Relaxed crystal structures

InGaSb2 (I-42d), relaxed in r2SCAN+rVV10:
{"group": "I-42d", "cell": {"a": 6.322, "c": 12.559}, "sites": [["In", "4a", 0, 0, 0], ["Ga", "4b", 0, 0, 0.5], ["Sb", "8d", 0.2729, 0.25, 0.125]]}
